Relaxed surfaces of Au2Ti3Cu (P4/nmm)

Miller indices refer to the conventional cell with roughly a = 3.3 Å, c = 18.0 Å. A slab's termination, or an adsorbate's site, needn't be the most stable one. Unless it was free, the lattice is the bulk crystal's, which may come from another functional.

A (001) slab (4 Au, 2 Cu and 6 Ti atoms), relaxed in r2SCAN:
12
Lattice="3.2492 0 0 0 3.2492 0 0 0 31.0326" pbc="T T F"
Au 2.437 2.437 7.273
Ti 0.812 0.812 8.757
Ti 2.437 2.437 10.422
Cu 0.812 0.812 11.74
Au 2.437 2.437 13.199
Ti 0.812 0.812 14.683
Ti 2.437 2.437 16.35
Au 0.812 0.812 17.834
Cu 2.437 2.437 19.293
Ti 0.812 0.812 20.611
Ti 2.437 2.437 22.276
Au 0.812 0.812 23.759
